Relaxed structures from a DFT study of F on N's site next to Li on Ga's site in GaN (P63mc)

They can include metastable forms and reference structures, such as a clean host or a free molecule. Learned potentials proposed many of the starting structures, and made any amorphous part.

A periodic cell (FGa149LiN149, charge +1, net moment 1 μB), relaxed in HSE06:
300
Lattice="15.9242 0 0 -7.9621 13.7908 0 0 0 15.534" pbc="T T T"
Ga 0 1.833 -0.001
Ga 3.193 1.836 0.004
Ga 6.372 1.838 0
Ga 9.552 1.838 0
Ga 12.73 1.836 0.004
Ga -1.6 4.6 0.015
Ga 1.599 4.6 0.015
Ga 4.783 4.6 0.002
Ga 7.962 4.598 0
Ga 11.14 4.6 0.003
Ga -3.192 7.359 0.004
Ga 0 7.361 0.007
Ga 3.191 7.359 0.004
Ga 6.371 7.357 -0.001
Ga 9.552 7.357 -0.001
Ga -1.594 10.115 0
Ga 1.593 10.115 0
Ga 6.369 12.86 -0.002
N 7.962 10.113 1.949
N -6.37 12.87 1.949
N -3.185 12.871 1.95
N 3.184 12.871 1.95
N 6.369 12.87 1.949
N 0 1.841 1.953
N 3.186 1.838 1.953
N 6.37 1.839 1.951
N 9.554 1.839 1.951
N 12.737 1.838 1.953
N -1.592 4.596 1.965
N 1.591 4.596 1.965
N 4.778 4.598 1.953
N 7.962 4.598 1.951
N 11.145 4.598 1.953
N -3.186 7.356 1.954
N 0 7.356 1.956
N 3.186 7.356 1.954
N 6.369 7.355 1.951
N 9.554 7.355 1.951
N -4.778 10.113 1.95
N -1.593 10.113 1.952
N 1.592 10.113 1.952
N 4.777 10.113 1.95
N 0 12.871 1.951
Ga 1.595 0.914 2.583
Ga 4.781 0.916 2.587
Ga 7.962 0.918 2.587
Ga 11.143 0.916 2.587
Ga 14.328 0.914 2.583
Ga 0 3.673 2.596
Ga 3.192 3.674 2.586
Ga 6.372 3.676 2.587
Ga 9.551 3.676 2.587
Ga 12.731 3.674 2.586
Ga -1.595 6.443 2.587
Ga 1.594 6.443 2.587
Ga 4.78 6.437 2.589
Ga 7.962 6.437 2.587
Ga 11.143 6.437 2.589
Ga -3.187 9.198 2.588
Ga 0 9.2 2.588
Ga 3.186 9.198 2.588
Ga 6.37 9.195 2.587
Ga 9.553 9.195 2.587
Ga -4.776 11.951 2.587
Ga -1.593 11.953 2.587
Ga 1.592 11.953 2.587
Ga 4.776 11.951 2.587
Ga 7.962 11.95 2.587
N 1.596 0.916 4.536
N 4.778 0.919 4.539
N 7.962 0.919 4.539
N 11.146 0.919 4.539
N 14.328 0.916 4.536
N 3.191 3.676 4.54
N 6.371 3.677 4.54
N 9.553 3.677 4.54
N 12.732 3.676 4.54
N -1.595 6.443 4.543
N 1.594 6.443 4.543
N 4.778 6.437 4.542
N 7.962 6.437 4.54
N 11.146 6.437 4.542
N -3.186 9.196 4.541
N 0 9.196 4.542
N 3.185 9.196 4.541
N 6.37 9.195 4.539
N 9.554 9.195 4.539
N -4.777 11.953 4.538
N -1.593 11.953 4.54
N 1.592 11.953 4.54
N 4.776 11.953 4.538
N 7.962 11.953 4.537
N 0 3.675 4.571
Ga -1.616 4.609 5.143
Ga 1.616 4.609 5.143
Ga 0 1.804 5.161
Ga 3.188 1.832 5.176
Ga 6.37 1.837 5.175
Ga 9.553 1.837 5.175
Ga 12.736 1.832 5.176
Ga 4.786 4.599 5.174
Ga 7.962 4.599 5.173
Ga 11.138 4.599 5.174
Ga -3.193 7.363 5.174
Ga 0 7.364 5.173
Ga 3.192 7.363 5.174
Ga 6.372 7.359 5.175
Ga 9.551 7.359 5.175
Ga -4.78 10.116 5.175
Ga -1.594 10.118 5.175
Ga 1.593 10.118 5.175
Ga 4.78 10.116 5.175
Ga 7.962 10.115 5.176
Ga -6.369 12.866 5.179
Ga -3.186 12.871 5.177
Ga 0 12.872 5.175
Ga 3.185 12.871 5.177
Ga 6.368 12.866 5.179
N 0 1.823 7.142
N 3.187 1.841 7.123
N 6.37 1.84 7.127
N 9.553 1.84 7.127
N 12.736 1.841 7.124
N -1.603 4.605 7.134
N 1.602 4.605 7.134
N 4.778 4.599 7.13
N 7.962 4.6 7.127
N 11.146 4.599 7.13
N -3.186 7.356 7.131
N 0 7.356 7.132
N 3.185 7.356 7.131
N 6.369 7.357 7.129
N 9.554 7.357 7.129
N -4.779 10.114 7.127
N -1.593 10.114 7.129
N 1.592 10.114 7.129
N 4.778 10.114 7.127
N 7.962 10.114 7.128
N -6.371 12.872 7.125
N -3.186 12.872 7.129
N 0 12.872 7.128
N 3.186 12.872 7.129
N 6.37 12.872 7.125
Ga 0 3.669 7.472
Ga 1.613 0.906 7.813
Ga 4.78 0.918 7.769
Ga 7.962 0.919 7.763
Ga 11.143 0.918 7.769
Ga 14.311 0.906 7.813
Ga 3.202 3.664 7.754
Ga 6.375 3.675 7.759
Ga 9.549 3.675 7.759
Ga 12.722 3.664 7.754
Ga 4.782 6.439 7.763
Ga 7.962 6.438 7.763
Ga 11.141 6.439 7.763
Ga -1.595 6.454 7.754
Ga 1.595 6.454 7.754
Ga -3.189 9.203 7.76
Ga 0 9.205 7.764
Ga 3.188 9.203 7.761
Ga 6.371 9.198 7.764
Ga 9.552 9.198 7.764
Ga -4.781 11.954 7.77
Ga -1.594 11.956 7.764
Ga 1.593 11.956 7.764
Ga 4.78 11.954 7.77
Ga 7.962 11.955 7.769
N 1.651 0.904 9.718
N 4.798 0.923 9.719
N 7.962 0.918 9.716
N 11.126 0.923 9.719
N 14.273 0.904 9.718
N 3.191 3.672 9.713
N 6.376 3.675 9.714
N 9.547 3.675 9.714
N 12.732 3.672 9.713
F 0 3.784 9.727
N -1.589 6.444 9.715
N 1.588 6.444 9.715
N 4.776 6.434 9.72
N 7.962 6.435 9.717
N 11.148 6.434 9.72
N -3.183 9.198 9.715
N 0 9.191 9.719
N 3.182 9.198 9.715
N 6.37 9.193 9.718
N 9.554 9.192 9.718
N -4.773 11.942 9.719
N 4.772 11.942 9.719
N -1.591 11.952 9.717
N 1.59 11.952 9.717
N 7.962 11.953 9.719
Li 0 1.765 10.166
Ga -6.371 12.899 10.339
Ga -3.188 12.872 10.348
Ga 3.187 12.872 10.348
Ga 6.371 12.9 10.339
Ga 3.177 1.805 10.351
Ga 6.377 1.834 10.355
Ga 9.547 1.834 10.355
Ga 12.746 1.805 10.351
Ga 4.81 4.597 10.355
Ga 7.962 4.6 10.354
Ga 11.114 4.597 10.355
Ga -1.787 4.703 10.421
Ga 1.786 4.703 10.421
Ga -3.207 7.384 10.355
Ga 0 7.372 10.369
Ga 3.207 7.384 10.355
Ga 6.375 7.361 10.354
Ga 9.548 7.36 10.354
Ga -4.783 10.119 10.352
Ga -1.593 10.121 10.354
Ga 1.593 10.121 10.354
Ga 4.782 10.119 10.352
Ga 7.962 10.123 10.351
Ga 0 12.872 10.352
N 3.198 1.84 12.312
N 6.374 1.841 12.308
N 9.549 1.841 12.308
N 12.725 1.84 12.312
N -1.595 4.601 12.306
N 1.595 4.601 12.306
N 4.775 4.596 12.306
N 7.962 4.598 12.306
N 11.149 4.596 12.306
N -3.184 7.353 12.306
N 0 7.354 12.314
N 3.184 7.353 12.306
N 6.369 7.353 12.306
N 9.554 7.353 12.306
N -4.776 10.106 12.306
N -1.593 10.111 12.307
N 1.592 10.111 12.307
N 4.776 10.106 12.306
N 7.962 10.111 12.306
N -6.366 12.86 12.306
N -3.184 12.87 12.305
N 0 12.871 12.306
N 3.183 12.87 12.305
N 6.365 12.86 12.306
N 0 1.837 12.537
Ga 1.648 0.881 12.946
Ga 4.792 0.914 12.943
Ga 7.962 0.917 12.945
Ga 11.132 0.914 12.943
Ga 14.276 0.881 12.946
Ga 6.375 3.675 12.946
Ga 9.549 3.675 12.946
Ga 4.782 6.437 12.946
Ga 7.962 6.436 12.944
Ga 11.141 6.437 12.946
Ga -3.187 9.199 12.946
Ga 0 9.205 12.948
Ga 3.186 9.199 12.946
Ga 6.371 9.194 12.942
Ga 9.552 9.194 12.942
Ga -4.773 11.943 12.938
Ga 4.772 11.943 12.938
Ga 7.962 11.949 12.938
Ga -1.592 11.953 12.942
Ga 1.591 11.953 12.942
Ga 0 3.725 12.964
Ga 3.205 3.661 12.962
Ga 12.719 3.661 12.962
Ga -1.597 6.461 12.965
Ga 1.596 6.461 12.965
N 1.597 0.917 14.903
N 4.78 0.919 14.896
N 7.962 0.918 14.897
N 11.144 0.919 14.896
N 14.327 0.917 14.903
N 0 3.687 14.904
N 3.183 3.679 14.904
N 6.369 3.678 14.897
N 9.554 3.678 14.897
N 12.74 3.679 14.904
N -1.593 6.435 14.905
N 1.592 6.435 14.905
N 4.776 6.435 14.896
N 7.962 6.435 14.896
N 11.147 6.435 14.896
N -3.184 9.192 14.897
N 0 9.193 14.898
N 3.183 9.192 14.897
N 6.369 9.193 14.895
N 9.555 9.193 14.895
N -4.776 11.95 14.893
N 4.775 11.95 14.894
N -1.592 11.951 14.895
N 1.591 11.951 14.895
N 7.962 11.95 14.894
Ga -4.779 10.113 15.532
Ga 4.778 10.113 15.532
Ga 7.962 10.111 15.531
Ga -6.369 12.86 15.532
Ga -3.184 12.869 15.532
Ga 0 12.87 15.532
Ga 3.183 12.869 15.532

A periodic cell (FGa149LiN149), relaxed in HSE06:
300
Lattice="15.9242 0 0 -7.9621 13.7908 0 0 0 15.534" pbc="T T T"
Ga -1.59 4.596 0.008
Ga 1.59 4.596 0.008
Ga 4.778 4.597 0.001
Ga 7.962 4.597 -0.001
Ga 11.145 4.597 0.001
Ga -3.19 7.359 0.003
Ga 0 7.36 0.007
Ga 3.189 7.358 0.003
Ga 6.371 7.357 -0.001
Ga 9.553 7.357 -0.001
Ga -1.594 10.116 0
Ga 1.593 10.116 0
N 0 1.841 1.947
N 7.962 10.111 1.948
N -6.369 12.867 1.948
N -3.184 12.871 1.95
N 3.184 12.871 1.95
N 6.369 12.867 1.948
N 3.188 1.84 1.952
N 6.37 1.839 1.952
N 9.553 1.839 1.952
N 12.735 1.84 1.952
N -1.594 4.599 1.964
N 1.593 4.599 1.964
N 4.779 4.599 1.953
N 7.962 4.598 1.953
N 11.144 4.599 1.953
N -3.187 7.356 1.955
N 0 7.357 1.958
N 3.186 7.356 1.955
N 6.37 7.355 1.952
N 9.554 7.355 1.952
N -4.778 10.112 1.95
N -1.593 10.114 1.954
N 1.592 10.114 1.954
N 4.777 10.112 1.95
N 0 12.871 1.952
Ga 1.592 0.916 2.573
Ga 4.778 0.917 2.585
Ga 7.962 0.919 2.587
Ga 11.145 0.917 2.585
Ga 14.331 0.916 2.573
Ga 0 3.671 2.586
Ga 3.19 3.674 2.583
Ga 6.371 3.676 2.587
Ga 9.553 3.676 2.587
Ga 12.733 3.674 2.583
Ga -1.595 6.44 2.587
Ga 1.594 6.44 2.587
Ga 4.78 6.437 2.588
Ga 7.962 6.436 2.587
Ga 11.144 6.437 2.588
Ga -3.187 9.197 2.588
Ga 0 9.199 2.589
Ga 3.187 9.197 2.588
Ga 6.37 9.195 2.586
Ga 9.553 9.196 2.586
Ga -4.778 11.953 2.584
Ga -1.594 11.954 2.588
Ga 1.593 11.954 2.588
Ga 4.778 11.952 2.584
Ga 7.962 11.951 2.582
N 1.596 0.915 4.529
N 4.779 0.918 4.537
N 7.962 0.919 4.54
N 11.145 0.918 4.537
N 14.328 0.915 4.529
N 3.191 3.677 4.539
N 6.371 3.677 4.541
N 9.553 3.677 4.541
N 12.733 3.677 4.538
N -1.594 6.442 4.544
N 1.594 6.442 4.544
N 4.778 6.436 4.543
N 7.962 6.436 4.541
N 11.146 6.436 4.543
N -3.185 9.196 4.542
N 0 9.196 4.544
N 3.185 9.195 4.542
N 6.369 9.194 4.539
N 9.554 9.194 4.539
N 7.962 11.95 4.532
N -4.775 11.951 4.536
N -1.593 11.953 4.541
N 1.592 11.953 4.541
N 4.775 11.951 4.536
N 0 3.676 4.561
Ga -1.611 4.605 5.145
Ga 1.611 4.605 5.145
Ga 0 1.807 5.155
Ga 3.185 1.832 5.173
Ga 6.369 1.836 5.176
Ga 9.554 1.836 5.176
Ga 12.738 1.832 5.173
Ga 4.783 4.597 5.175
Ga 7.962 4.597 5.175
Ga 11.14 4.597 5.175
Ga -3.192 7.361 5.176
Ga 0 7.362 5.175
Ga 3.191 7.361 5.176
Ga 6.371 7.358 5.177
Ga 9.552 7.358 5.177
Ga -4.78 10.117 5.176
Ga -1.594 10.117 5.177
Ga 1.594 10.117 5.177
Ga 4.78 10.117 5.176
Ga 7.962 10.116 5.176
Ga -6.37 12.866 5.174
Ga -3.187 12.871 5.178
Ga 0 12.872 5.177
Ga 3.186 12.871 5.178
Ga 6.369 12.866 5.174
N 0 1.822 7.126
N 3.187 1.841 7.116
N 6.37 1.838 7.128
N 9.554 1.838 7.128
N 12.736 1.841 7.116
N -1.6 4.602 7.132
N 1.599 4.602 7.132
N 4.777 4.598 7.131
N 7.962 4.598 7.128
N 11.146 4.598 7.131
N -3.185 7.355 7.132
N 0 7.355 7.134
N 3.185 7.355 7.132
N 6.369 7.355 7.13
N 9.554 7.355 7.13
N -4.778 10.113 7.128
N -1.593 10.114 7.131
N 1.592 10.114 7.131
N 4.778 10.112 7.128
N 7.962 10.111 7.127
N -6.372 12.867 7.115
N -3.187 12.872 7.129
N 0 12.871 7.13
N 3.186 12.872 7.129
N 6.371 12.867 7.115
Ga 0 3.661 7.504
Ga 1.606 0.906 7.811
Ga 4.774 0.919 7.772
Ga 7.962 0.919 7.767
Ga 11.149 0.919 7.772
Ga 14.318 0.906 7.811
Ga 3.197 3.661 7.756
Ga 6.373 3.673 7.762
Ga 9.551 3.673 7.762
Ga 12.726 3.661 7.756
Ga -1.595 6.448 7.758
Ga 1.594 6.448 7.759
Ga 4.781 6.436 7.766
Ga 7.962 6.436 7.765
Ga 11.143 6.436 7.766
Ga -3.189 9.201 7.764
Ga 0 9.203 7.767
Ga 3.188 9.201 7.764
Ga 6.371 9.197 7.767
Ga 9.552 9.197 7.767
Ga -4.785 11.956 7.772
Ga -1.595 11.957 7.767
Ga 1.595 11.957 7.767
Ga 4.784 11.956 7.772
Ga 7.962 11.956 7.768
N 1.657 0.891 9.694
N 4.796 0.925 9.72
N 7.962 0.919 9.718
N 11.128 0.924 9.72
N 14.267 0.891 9.694
N 3.187 3.672 9.712
N 6.375 3.675 9.716
N 9.548 3.675 9.716
N 12.736 3.672 9.712
F 0 3.84 9.674
N -1.59 6.442 9.718
N 1.589 6.442 9.718
N 4.775 6.433 9.722
N 7.962 6.434 9.719
N 11.148 6.433 9.722
N -3.183 9.196 9.717
N 0 9.191 9.721
N 3.182 9.195 9.717
N 6.369 9.19 9.719
N 9.554 9.19 9.719
N -4.771 11.937 9.719
N 4.771 11.937 9.719
N 7.962 11.949 9.716
N -1.591 11.952 9.719
N 1.59 11.952 9.719
Ga -6.372 12.904 10.343
Ga -3.192 12.874 10.349
Ga 3.191 12.874 10.349
Ga 6.372 12.904 10.343
Li 0 1.666 10.405
Ga 3.159 1.8 10.357
Ga 6.372 1.832 10.358
Ga 9.551 1.832 10.358
Ga 12.764 1.8 10.357
Ga 4.803 4.592 10.357
Ga 7.962 4.598 10.356
Ga 11.121 4.592 10.357
Ga -1.775 4.694 10.429
Ga 1.774 4.693 10.429
Ga -3.204 7.38 10.36
Ga 0 7.368 10.371
Ga 3.203 7.38 10.36
Ga 6.374 7.359 10.356
Ga 9.55 7.359 10.356
Ga -4.782 10.119 10.356
Ga -1.594 10.12 10.356
Ga 1.593 10.12 10.356
Ga 4.782 10.119 10.356
Ga 7.962 10.125 10.353
Ga 0 12.873 10.354
N 3.191 1.839 12.313
N 6.372 1.839 12.311
N 9.552 1.839 12.311
N 12.733 1.839 12.313
N -1.591 4.602 12.311
N 1.59 4.602 12.311
N 4.774 4.596 12.308
N 7.962 4.598 12.308
N 11.149 4.596 12.308
N -3.182 7.354 12.309
N 0 7.356 12.316
N 3.182 7.354 12.309
N 6.368 7.354 12.308
N 9.555 7.354 12.308
N -4.776 10.11 12.309
N -1.593 10.112 12.309
N 1.592 10.112 12.309
N 4.776 10.11 12.309
N 7.962 10.111 12.307
N -6.368 12.87 12.307
N -3.184 12.871 12.306
N 0 12.871 12.308
N 3.184 12.87 12.306
N 6.367 12.87 12.307
N 0 1.848 12.373
Ga 1.562 0.934 12.924
Ga 4.774 0.917 12.942
Ga 7.962 0.919 12.945
Ga 11.15 0.917 12.942
Ga 14.361 0.934 12.924
Ga 0 3.63 12.944
Ga 6.371 3.674 12.946
Ga 9.552 3.674 12.946
Ga 4.779 6.435 12.947
Ga 7.962 6.436 12.945
Ga 11.144 6.436 12.947
Ga -3.188 9.2 12.947
Ga 0 9.203 12.949
Ga 3.187 9.199 12.947
Ga 6.371 9.197 12.942
Ga 9.552 9.197 12.942
Ga -4.785 11.958 12.938
Ga -1.595 11.956 12.942
Ga 1.595 11.956 12.942
Ga 4.784 11.958 12.938
Ga 7.962 11.961 12.933
Ga 3.194 3.657 12.958
Ga 12.729 3.657 12.958
Ga -1.591 6.448 12.966
Ga 1.591 6.447 12.965
N 1.601 0.915 14.905
N 4.781 0.919 14.897
N 7.962 0.919 14.899
N 11.143 0.919 14.897
N 14.322 0.915 14.905
N 0 3.696 14.908
N 3.183 3.68 14.904
N 6.369 3.678 14.898
N 9.554 3.678 14.898
N 12.74 3.68 14.904
N -1.594 6.438 14.907
N 1.593 6.438 14.907
N 4.777 6.436 14.898
N 7.962 6.435 14.897
N 11.147 6.436 14.898
N -3.184 9.193 14.899
N 0 9.194 14.9
N 3.184 9.193 14.899
N 6.369 9.192 14.896
N 9.555 9.192 14.896
N -4.775 11.949 14.895
N 4.774 11.949 14.895
N -1.592 11.951 14.896
N 1.591 11.951 14.896
N 7.962 11.95 14.893
Ga 0 1.836 15.508
Ga 3.183 1.831 15.531
Ga 6.369 1.837 15.532
Ga 9.554 1.837 15.532
Ga 12.741 1.831 15.531
Ga -4.779 10.116 15.53
Ga 4.779 10.116 15.53
Ga 7.962 10.117 15.528
Ga -6.37 12.873 15.525
Ga -3.187 12.871 15.529
Ga 0 12.871 15.532
Ga 3.186 12.871 15.529
Ga 6.369 12.872 15.524

A periodic cell (FGa149LiN149, charge +1, net moment 1 μB), relaxed in DD-r2SCAN (18.4% exact exchange):
300
Lattice="15.8551 0 0 -7.9275 13.7309 0 0 0 15.4707" pbc="T T T"
Ga -0.001 1.824 0
Ga 3.178 1.827 0.005
Ga 6.344 1.829 0.001
Ga 9.51 1.829 0.001
Ga 12.675 1.827 0.005
Ga -1.593 4.579 0.016
Ga 1.592 4.579 0.016
Ga 4.762 4.579 0.003
Ga 7.927 4.578 0.001
Ga 11.092 4.579 0.003
Ga -3.178 7.326 0.005
Ga -0.001 7.328 0.008
Ga 3.176 7.326 0.005
Ga 6.343 7.324 0
Ga 9.51 7.324 0
Ga -4.758 10.068 -0.001
Ga -1.587 10.071 0.001
Ga 1.586 10.071 0.001
Ga 4.757 10.068 -0.001
Ga -6.342 12.804 -0.001
Ga -3.171 12.812 -0.001
Ga -0.001 12.814 -0.001
Ga 3.169 12.812 -0.001
Ga 6.341 12.804 -0.001
N -0.001 1.832 1.945
N 3.172 1.83 1.945
N 6.342 1.831 1.944
N 9.512 1.831 1.944
N 12.682 1.83 1.945
N 4.757 4.577 1.945
N 7.927 4.577 1.944
N 11.097 4.577 1.945
N -3.173 7.323 1.946
N -0.001 7.324 1.949
N 3.171 7.323 1.946
N 6.341 7.323 1.943
N 9.512 7.323 1.943
N -4.757 10.069 1.943
N -1.586 10.069 1.944
N 1.585 10.069 1.944
N 4.756 10.069 1.943
N 7.927 10.069 1.942
N -6.343 12.814 1.941
N -3.172 12.814 1.942
N -0.001 12.815 1.943
N 3.17 12.814 1.942
N 6.341 12.814 1.941
N -1.585 4.576 1.957
N 1.583 4.576 1.957
Ga 1.588 0.91 2.574
Ga 4.759 0.912 2.578
Ga 7.927 0.914 2.577
Ga 11.094 0.912 2.578
Ga 14.266 0.91 2.574
Ga -0.001 3.657 2.588
Ga 3.178 3.658 2.577
Ga 6.344 3.66 2.578
Ga 9.51 3.66 2.578
Ga 12.676 3.658 2.577
Ga -1.588 6.414 2.578
Ga 1.587 6.414 2.578
Ga 4.759 6.409 2.579
Ga 7.927 6.408 2.577
Ga 11.095 6.409 2.579
Ga -3.173 9.157 2.578
Ga -0.001 9.159 2.579
Ga 3.172 9.157 2.578
Ga 6.342 9.155 2.577
Ga 9.512 9.155 2.577
Ga -4.756 11.899 2.577
Ga -1.586 11.901 2.578
Ga 1.585 11.901 2.578
Ga 4.755 11.899 2.577
Ga 7.927 11.898 2.577
N 1.588 0.912 4.518
N 4.756 0.914 4.52
N 7.927 0.915 4.521
N 11.097 0.914 4.52
N 14.266 0.912 4.518
N 3.177 3.66 4.523
N 6.343 3.661 4.522
N 9.511 3.661 4.522
N 12.677 3.66 4.523
N -1.588 6.414 4.525
N 1.586 6.414 4.525
N 4.757 6.408 4.524
N 7.927 6.408 4.522
N 11.097 6.408 4.524
N -3.172 9.156 4.523
N -0.001 9.156 4.524
N 3.171 9.156 4.523
N 6.342 9.155 4.521
N 9.512 9.155 4.521
N -4.756 11.9 4.52
N -1.586 11.901 4.522
N 1.585 11.901 4.522
N 4.755 11.9 4.52
N 7.927 11.901 4.519
N -0.001 3.658 4.553
Ga -0.001 1.797 5.142
Ga -1.609 4.588 5.125
Ga 1.607 4.588 5.125
Ga 3.173 1.824 5.156
Ga 6.342 1.828 5.155
Ga 9.511 1.828 5.155
Ga 12.68 1.824 5.156
Ga 4.765 4.578 5.154
Ga 7.927 4.578 5.153
Ga 11.089 4.578 5.154
Ga -3.179 7.331 5.154
Ga -0.001 7.331 5.153
Ga 3.178 7.331 5.154
Ga 6.344 7.326 5.155
Ga 9.51 7.326 5.155
Ga -4.76 10.072 5.155
Ga -1.587 10.073 5.155
Ga 1.586 10.073 5.155
Ga 4.759 10.072 5.155
Ga 7.927 10.071 5.156
Ga -6.342 12.81 5.16
Ga -3.172 12.815 5.157
Ga -0.001 12.816 5.155
Ga 3.171 12.815 5.157
Ga 6.34 12.81 5.16
N -0.001 1.816 7.115
N 3.173 1.833 7.095
N 6.342 1.831 7.098
N 9.511 1.831 7.098
N 12.681 1.833 7.095
N -1.596 4.584 7.108
N 1.594 4.584 7.108
N 4.757 4.579 7.101
N 7.927 4.579 7.098
N 11.097 4.579 7.101
N -3.173 7.324 7.102
N -0.001 7.324 7.103
N 3.171 7.324 7.102
N 6.341 7.324 7.1
N 9.512 7.324 7.1
N -4.758 10.07 7.099
N -1.586 10.07 7.1
N 1.585 10.07 7.1
N 4.757 10.07 7.099
N 7.927 10.07 7.099
N -6.344 12.816 7.097
N -3.173 12.816 7.101
N -0.001 12.815 7.099
N 3.172 12.816 7.101
N 6.343 12.816 7.097
Ga -0.001 3.653 7.453
Ga 4.759 0.914 7.738
Ga 7.927 0.914 7.733
Ga 11.095 0.914 7.738
Ga 3.188 3.648 7.724
Ga 12.666 3.648 7.724
Ga 6.347 3.658 7.728
Ga 9.507 3.658 7.728
Ga -1.589 6.426 7.724
Ga 1.587 6.426 7.724
Ga 4.761 6.41 7.732
Ga 7.927 6.409 7.732
Ga 11.092 6.41 7.732
Ga -3.175 9.162 7.73
Ga -0.001 9.165 7.733
Ga 3.174 9.162 7.73
Ga 6.343 9.157 7.734
Ga 9.51 9.157 7.734
Ga -4.761 11.902 7.739
Ga -1.587 11.904 7.734
Ga 1.586 11.904 7.734
Ga 4.76 11.902 7.739
Ga 7.927 11.903 7.738
Ga 1.604 0.903 7.783
Ga 14.25 0.903 7.783
N 1.643 0.901 9.68
N 4.777 0.919 9.68
N 7.927 0.914 9.677
N 11.077 0.919 9.68
N 14.21 0.901 9.68
N 3.176 3.656 9.674
N 6.348 3.659 9.675
N 9.506 3.659 9.675
N 12.677 3.656 9.674
F -0.001 3.773 9.682
N -1.581 6.415 9.676
N 1.58 6.415 9.676
N 4.754 6.405 9.681
N 7.927 6.407 9.678
N 11.099 6.405 9.681
N -3.169 9.157 9.676
N -0.001 9.151 9.68
N 3.168 9.157 9.676
N 6.342 9.152 9.678
N 9.512 9.152 9.678
N -4.753 11.89 9.681
N -1.584 11.899 9.678
N 1.583 11.899 9.678
N 4.751 11.89 9.681
N 7.927 11.9 9.68
Li -0.001 1.766 10.132
Ga 3.164 1.798 10.31
Ga 6.349 1.826 10.313
Ga 9.505 1.826 10.313
Ga 12.69 1.798 10.31
Ga 4.788 4.576 10.314
Ga 7.927 4.579 10.312
Ga 11.066 4.576 10.314
Ga -0.001 7.34 10.327
Ga 6.347 7.328 10.312
Ga 9.507 7.328 10.312
Ga -3.193 7.351 10.314
Ga 3.192 7.351 10.314
Ga -4.762 10.074 10.311
Ga -1.587 10.076 10.312
Ga 1.586 10.076 10.312
Ga 4.761 10.074 10.311
Ga 7.927 10.078 10.31
Ga -6.345 12.844 10.298
Ga -3.175 12.816 10.306
Ga -0.001 12.816 10.311
Ga 3.174 12.816 10.306
Ga 6.344 12.844 10.298
Ga -1.776 4.681 10.377
Ga 1.775 4.681 10.377
N 3.185 1.832 12.262
N 6.346 1.833 12.259
N 9.507 1.833 12.259
N 12.669 1.832 12.262
N -1.588 4.58 12.254
N 1.587 4.58 12.254
N 4.753 4.575 12.257
N 7.927 4.578 12.256
N 11.101 4.575 12.257
N -3.171 7.32 12.256
N -0.001 7.321 12.264
N 3.169 7.32 12.256
N 6.341 7.321 12.256
N 9.513 7.321 12.256
N -4.756 10.061 12.256
N -1.586 10.067 12.257
N 1.585 10.067 12.257
N 4.754 10.061 12.256
N 7.927 10.066 12.256
N -6.338 12.803 12.256
N -3.17 12.813 12.255
N -0.001 12.815 12.257
N 3.169 12.813 12.255
N 6.337 12.803 12.256
N -0.001 1.829 12.484
Ga 1.642 0.875 12.894
Ga 4.771 0.909 12.892
Ga 7.927 0.913 12.893
Ga 11.083 0.909 12.892
Ga 14.211 0.875 12.894
Ga 3.19 3.644 12.91
Ga 12.664 3.644 12.91
Ga -0.001 3.711 12.912
Ga 6.347 3.659 12.894
Ga 9.507 3.659 12.894
Ga -1.59 6.432 12.912
Ga 1.589 6.432 12.912
Ga 4.761 6.408 12.895
Ga 7.927 6.408 12.892
Ga 11.093 6.408 12.895
Ga -3.173 9.158 12.894
Ga -0.001 9.164 12.896
Ga 3.172 9.158 12.894
Ga 6.343 9.153 12.89
Ga 9.511 9.153 12.89
Ga -4.753 11.89 12.887
Ga -1.586 11.901 12.89
Ga 1.584 11.901 12.89
Ga 4.751 11.89 12.887
Ga 7.927 11.896 12.887
N 1.589 0.913 14.841
N 4.758 0.914 14.836
N 7.927 0.914 14.837
N 11.095 0.914 14.836
N 14.264 0.913 14.841
N -0.001 3.67 14.842
N 3.168 3.663 14.843
N 6.341 3.661 14.837
N 9.513 3.661 14.837
N 12.685 3.663 14.843
N -1.586 6.406 14.844
N 1.585 6.406 14.844
N 4.755 6.407 14.836
N 7.927 6.407 14.836
N 11.098 6.407 14.836
N -3.17 9.152 14.836
N -0.001 9.152 14.838
N 3.169 9.152 14.836
N 6.341 9.152 14.835
N 9.513 9.152 14.835
N -4.755 11.897 14.833
N -1.585 11.898 14.834
N 1.584 11.898 14.835
N 4.754 11.897 14.833
N 7.927 11.898 14.834
Ga 7.927 10.067 15.468
